Relaxed structures: Hf2CN4

Biaxial strain was applied to Hf2CN4 in the (0001) plane. Positive strain is tensile. Indices refer to the conventional cell of the ordered crystal (P-3m1). The atoms and the rest of the lattice relaxed, so that the only stress is the imposed one.

Hf2CN4 (P-3m1), relaxed in PBEsol (VASP):
{"group": "P-3m1", "cell": {"a": 3.494, "c": 7.979}, "sites": [["C", "1a", 0, 0, 0], ["Hf", "2d", "1/3", "2/3", 0.336], ["N", "2c", 0, 0, 0.1546], ["N", "2d", "1/3", "2/3", 0.6054]]}

Hf2CN4 (P-3m1), relaxed in LDA (GPAW):
{"group": "P-3m1", "cell": {"a": 3.47, "c": 7.926}, "sites": [["C", "1a", 0, 0, 0], ["Hf", "2d", "1/3", "2/3", 0.3351], ["N", "2c", 0, 0, 0.1547], ["N", "2d", "1/3", "2/3", 0.6054]]}

Hf2CN4 (P-3m1), relaxed in SCAN+rVV10 (VASP):
{"group": "P-3m1", "cell": {"a": 3.482, "c": 8.002}, "sites": [["C", "1a", 0, 0, 0], ["Hf", "2d", "1/3", "2/3", 0.3361], ["N", "2c", 0, 0, 0.1531], ["N", "2d", "1/3", "2/3", 0.6053]]}

Hf2CN4 (P-3m1), +1% biaxial strain in the (0001) plane, relaxed in HSE06 (our DFT code):
{"group": "P-3m1", "cell": {"a": 3.556, "c": 7.971}, "sites": [["C", "1a", 0, 0, 0], ["Hf", "2d", "1/3", "2/3", 0.3371], ["N", "2c", 0, 0, 0.1533], ["N", "2d", "1/3", "2/3", 0.6062]]}

Hf2CN4 (P-3m1), +1% biaxial strain in the (0001) plane, relaxed in PBEsol (VASP):
{"group": "P-3m1", "cell": {"a": 3.529, "c": 7.924}, "sites": [["C", "1a", 0, 0, 0], ["Hf", "2d", "1/3", "2/3", 0.3369], ["N", "2c", 0, 0, 0.1557], ["N", "2d", "1/3", "2/3", 0.606]]}

Hf2CN4 (P-3m1), +1% biaxial strain in the (0001) plane, relaxed in r2SCAN (our DFT code):
{"group": "P-3m1", "cell": {"a": 3.55, "c": 7.986}, "sites": [["C", "1a", 0, 0, 0], ["Hf", "2d", "1/3", "2/3", 0.3368], ["N", "2c", 0, 0, 0.1535], ["N", "2d", "1/3", "2/3", 0.6061]]}

Hf2CN4 (P-3m1), +1% biaxial strain in the (0001) plane, relaxed in LDA (GPAW):
{"group": "P-3m1", "cell": {"a": 3.505, "c": 7.87}, "sites": [["C", "1a", 0, 0, 0], ["Hf", "2d", "1/3", "2/3", 0.336], ["N", "2c", 0, 0, 0.1558], ["N", "2d", "1/3", "2/3", 0.6062]]}

Hf2CN4 (P-3m1), +1% biaxial strain in the (0001) plane, relaxed in SCAN+rVV10 (VASP):
{"group": "P-3m1", "cell": {"a": 3.517, "c": 7.946}, "sites": [["C", "1a", 0, 0, 0], ["Hf", "2d", "1/3", "2/3", 0.3371], ["N", "2c", 0, 0, 0.1542], ["N", "2d", "1/3", "2/3", 0.6057]]}

Hf2CN4 (P-3m1), +2% biaxial strain in the (0001) plane, relaxed in HSE06 (our DFT code):
{"group": "P-3m1", "cell": {"a": 3.591, "c": 7.919}, "sites": [["C", "1a", 0, 0, 0], ["Hf", "2d", "1/3", "2/3", 0.3379], ["N", "2c", 0, 0, 0.1543], ["N", "2d", "1/3", "2/3", 0.6066]]}

Hf2CN4 (P-3m1), +2% biaxial strain in the (0001) plane, relaxed in PBEsol (VASP):
{"group": "P-3m1", "cell": {"a": 3.564, "c": 7.87}, "sites": [["C", "1a", 0, 0, 0], ["Hf", "2d", "1/3", "2/3", 0.3377], ["N", "2c", 0, 0, 0.1569], ["N", "2d", "1/3", "2/3", 0.6067]]}

Hf2CN4 (P-3m1), +2% biaxial strain in the (0001) plane, relaxed in r2SCAN (our DFT code):
{"group": "P-3m1", "cell": {"a": 3.585, "c": 7.933}, "sites": [["C", "1a", 0, 0, 0], ["Hf", "2d", "1/3", "2/3", 0.3376], ["N", "2c", 0, 0, 0.1546], ["N", "2d", "1/3", "2/3", 0.6066]]}

Hf2CN4 (P-3m1), +2% biaxial strain in the (0001) plane, relaxed in LDA (GPAW):
{"group": "P-3m1", "cell": {"a": 3.539, "c": 7.814}, "sites": [["C", "1a", 0, 0, 0], ["Hf", "2d", "1/3", "2/3", 0.3368], ["N", "2c", 0, 0, 0.157], ["N", "2d", "1/3", "2/3", 0.6069]]}

Hf2CN4 (P-3m1), +2% biaxial strain in the (0001) plane, relaxed in SCAN+rVV10 (VASP):
{"group": "P-3m1", "cell": {"a": 3.552, "c": 7.891}, "sites": [["C", "1a", 0, 0, 0], ["Hf", "2d", "1/3", "2/3", 0.3379], ["N", "2c", 0, 0, 0.1554], ["N", "2d", "1/3", "2/3", 0.6062]]}

Hf2CN4 (P-3m1), +3% biaxial strain in the (0001) plane, relaxed in HSE06 (our DFT code):
{"group": "P-3m1", "cell": {"a": 3.626, "c": 7.868}, "sites": [["C", "1a", 0, 0, 0], ["Hf", "2d", "1/3", "2/3", 0.3386], ["N", "2c", 0, 0, 0.1554], ["N", "2d", "1/3", "2/3", 0.607]]}

Hf2CN4 (P-3m1), +3% biaxial strain in the (0001) plane, relaxed in PBEsol (VASP):
{"group": "P-3m1", "cell": {"a": 3.599, "c": 7.816}, "sites": [["C", "1a", 0, 0, 0], ["Hf", "2d", "1/3", "2/3", 0.3384], ["N", "2c", 0, 0, 0.158], ["N", "2d", "1/3", "2/3", 0.6073]]}

Hf2CN4 (P-3m1), +3% biaxial strain in the (0001) plane, relaxed in r2SCAN (our DFT code):
{"group": "P-3m1", "cell": {"a": 3.62, "c": 7.88}, "sites": [["C", "1a", 0, 0, 0], ["Hf", "2d", "1/3", "2/3", 0.3383], ["N", "2c", 0, 0, 0.1557], ["N", "2d", "1/3", "2/3", 0.607]]}

Hf2CN4 (P-3m1), +3% biaxial strain in the (0001) plane, relaxed in LDA (GPAW):
{"group": "P-3m1", "cell": {"a": 3.574, "c": 7.758}, "sites": [["C", "1a", 0, 0, 0], ["Hf", "2d", "1/3", "2/3", 0.3375], ["N", "2c", 0, 0, 0.1582], ["N", "2d", "1/3", "2/3", 0.6075]]}

Hf2CN4 (P-3m1), +3% biaxial strain in the (0001) plane, relaxed in SCAN+rVV10 (VASP):
{"group": "P-3m1", "cell": {"a": 3.587, "c": 7.836}, "sites": [["C", "1a", 0, 0, 0], ["Hf", "2d", "1/3", "2/3", 0.3387], ["N", "2c", 0, 0, 0.1565], ["N", "2d", "1/3", "2/3", 0.6066]]}

Hf2CN4 (P-3m1), +3% biaxial strain in the (0001) plane, other dimensions held, relaxed in HSE06 (our DFT code):
{"group": "P-3m1", "cell": {"a": 3.626, "c": 8.023}, "sites": [["C", "1a", 0, 0, 0], ["Hf", "2d", "1/3", "2/3", 0.3394], ["N", "2c", 0, 0, 0.1528], ["N", "2d", "1/3", "2/3", 0.6058]]}

Hf2CN4 (P-3m1), +3% biaxial strain in the (0001) plane, other dimensions held, relaxed in PBEsol (VASP):
{"group": "P-3m1", "cell": {"a": 3.599, "c": 7.979}, "sites": [["C", "1a", 0, 0, 0], ["Hf", "2d", "1/3", "2/3", 0.3392], ["N", "2c", 0, 0, 0.1553], ["N", "2d", "1/3", "2/3", 0.6059]]}

Hf2CN4 (P-3m1), +3% biaxial strain in the (0001) plane, other dimensions held, relaxed in r2SCAN (our DFT code):
{"group": "P-3m1", "cell": {"a": 3.62, "c": 8.04}, "sites": [["C", "1a", 0, 0, 0], ["Hf", "2d", "1/3", "2/3", 0.339], ["N", "2c", 0, 0, 0.1531], ["N", "2d", "1/3", "2/3", 0.6058]]}

Hf2CN4 (P-3m1), +3% biaxial strain in the (0001) plane, other dimensions held, relaxed in LDA (GPAW):
{"group": "P-3m1", "cell": {"a": 3.574, "c": 7.927}, "sites": [["C", "1a", 0, 0, 0], ["Hf", "2d", "1/3", "2/3", 0.3383], ["N", "2c", 0, 0, 0.1553], ["N", "2d", "1/3", "2/3", 0.6061]]}

Hf2CN4 (P-3m1), +3% biaxial strain in the (0001) plane, other dimensions held, relaxed in SCAN+rVV10 (VASP):
{"group": "P-3m1", "cell": {"a": 3.587, "c": 8.001}, "sites": [["C", "1a", 0, 0, 0], ["Hf", "2d", "1/3", "2/3", 0.3393], ["N", "2c", 0, 0, 0.1538], ["N", "2d", "1/3", "2/3", 0.6055]]}
